Relaxed structures: Sr3AsCl3

In Sr3AsCl3, every Sr atom was replaced by Mg or Ba. Each began in the structure of Sr3AsCl3, and the atoms and the lattice relaxed within its symmetry.

Sr3AsCl3 (Pm-3m), relaxed in r2SCAN (VASP):
{"group": "Pm-3m", "cell": {"a": 6.09}, "sites": [["As", "1b", 0.5, 0.5, 0.5], ["Cl", "3d", 0, 0, 0.5], ["Sr", "3c", 0, 0.5, 0.5]]}

Sr3AsCl3 (Pm-3m), relaxed in N12 (VASP):
{"group": "Pm-3m", "cell": {"a": 6.035}, "sites": [["As", "1b", 0.5, 0.5, 0.5], ["Cl", "3d", 0, 0, 0.5], ["Sr", "3c", 0, 0.5, 0.5]]}

Sr3AsCl3 (Pm-3m), relaxed in LDA (Quantum ESPRESSO):
{"group": "Pm-3m", "cell": {"a": 5.928}, "sites": [["As", "1b", 0.5, 0.5, 0.5], ["Cl", "3d", 0, 0, 0.5], ["Sr", "3c", 0, 0.5, 0.5]]}

Sr3AsCl3 (Pm-3m), relaxed in r2SCAN+D3(BJ) (GPAW):
{"group": "Pm-3m", "cell": {"a": 6.058}, "sites": [["As", "1b", 0.5, 0.5, 0.5], ["Cl", "3d", 0, 0, 0.5], ["Sr", "3c", 0, 0.5, 0.5]]}

Mg3AsCl3 (Pm-3m), relaxed in PBEsol (VASP):
{"group": "Pm-3m", "cell": {"a": 5.261}, "sites": [["As", "1b", 0.5, 0.5, 0.5], ["Cl", "3d", 0, 0, 0.5], ["Mg", "3c", 0, 0.5, 0.5]]}

Mg3AsCl3 (Pm-3m), relaxed in N12 (VASP):
{"group": "Pm-3m", "cell": {"a": 5.229}, "sites": [["As", "1b", 0.5, 0.5, 0.5], ["Cl", "3d", 0, 0, 0.5], ["Mg", "3c", 0, 0.5, 0.5]]}

Mg3AsCl3 (Pm-3m), relaxed in LDA (Quantum ESPRESSO):
{"group": "Pm-3m", "cell": {"a": 5.199}, "sites": [["As", "1b", 0.5, 0.5, 0.5], ["Cl", "3d", 0, 0, 0.5], ["Mg", "3c", 0, 0.5, 0.5]]}

Mg3AsCl3 (Pm-3m), relaxed in r2SCAN+D3(BJ) (GPAW):
{"group": "Pm-3m", "cell": {"a": 5.251}, "sites": [["As", "1b", 0.5, 0.5, 0.5], ["Cl", "3d", 0, 0, 0.5], ["Mg", "3c", 0, 0.5, 0.5]]}

Ba3AsCl3 (Pm-3m), relaxed in PBEsol (VASP):
{"group": "Pm-3m", "cell": {"a": 6.365}, "sites": [["As", "1b", 0.5, 0.5, 0.5], ["Ba", "3c", 0, 0.5, 0.5], ["Cl", "3d", 0, 0, 0.5]]}

Ba3AsCl3 (Pm-3m), relaxed in N12 (VASP):
{"group": "Pm-3m", "cell": {"a": 6.399}, "sites": [["As", "1b", 0.5, 0.5, 0.5], ["Ba", "3c", 0, 0.5, 0.5], ["Cl", "3d", 0, 0, 0.5]]}

Ba3AsCl3 (Pm-3m), relaxed in LDA (Quantum ESPRESSO):
{"group": "Pm-3m", "cell": {"a": 6.294}, "sites": [["As", "1b", 0.5, 0.5, 0.5], ["Ba", "3c", 0, 0.5, 0.5], ["Cl", "3d", 0, 0, 0.5]]}

Ba3AsCl3 (Pm-3m), relaxed in r2SCAN+D3(BJ) (GPAW):
{"group": "Pm-3m", "cell": {"a": 6.442}, "sites": [["As", "1b", 0.5, 0.5, 0.5], ["Ba", "3c", 0, 0.5, 0.5], ["Cl", "3d", 0, 0, 0.5]]}

Ba3AsCl3 (Pm-3m), held on the lattice of Sr3AsCl3, relaxed in r2SCAN (VASP):
{"group": "Pm-3m", "cell": {"a": 6.09}, "sites": [["As", "1b", 0.5, 0.5, 0.5], ["Ba", "3c", 0, 0.5, 0.5], ["Cl", "3d", 0, 0, 0.5]]}

Ba3AsCl3 (Pm-3m), held on the lattice of Sr3AsCl3, relaxed in PBEsol (VASP):
{"group": "Pm-3m", "cell": {"a": 6.025}, "sites": [["As", "1b", 0.5, 0.5, 0.5], ["Ba", "3c", 0, 0.5, 0.5], ["Cl", "3d", 0, 0, 0.5]]}

Ba3AsCl3 (Pm-3m), held on the lattice of Sr3AsCl3, relaxed in N12 (VASP):
{"group": "Pm-3m", "cell": {"a": 6.035}, "sites": [["As", "1b", 0.5, 0.5, 0.5], ["Ba", "3c", 0, 0.5, 0.5], ["Cl", "3d", 0, 0, 0.5]]}

Ba3AsCl3 (Pm-3m), held on the lattice of Sr3AsCl3, relaxed in LDA (Quantum ESPRESSO):
{"group": "Pm-3m", "cell": {"a": 5.928}, "sites": [["As", "1b", 0.5, 0.5, 0.5], ["Ba", "3c", 0, 0.5, 0.5], ["Cl", "3d", 0, 0, 0.5]]}

Ba3AsCl3 (Pm-3m), held on the lattice of Sr3AsCl3, relaxed in r2SCAN+D3(BJ) (GPAW):
{"group": "Pm-3m", "cell": {"a": 6.058}, "sites": [["As", "1b", 0.5, 0.5, 0.5], ["Ba", "3c", 0, 0.5, 0.5], ["Cl", "3d", 0, 0, 0.5]]}
